Relaxed crystal structures

Li2BaO2 (P4/mbm), relaxed in HSE06:
{"group": "P4/mbm", "cell": {"a": 6.155, "c": 3.711}, "sites": [["Ba", "2a", 0, 0, 0], ["Li", "4h", 0.3828, 0.8828, 0.5], ["O", "4h", 0.1778, 0.6778, 0.5]]}

RbLiO (P21/m), relaxed in HSE06:
{"group": "P2_1/m", "cell": {"a": 6.5, "b": 3.539, "c": 5.807, "beta": 126.04}, "sites": [["Rb", "2e", 0.1909, 0.25, 0.3386], ["Li", "2e", 0.415, 0.25, 0.0226], ["O", "2e", 0.6539, 0.25, 0.9279]]}
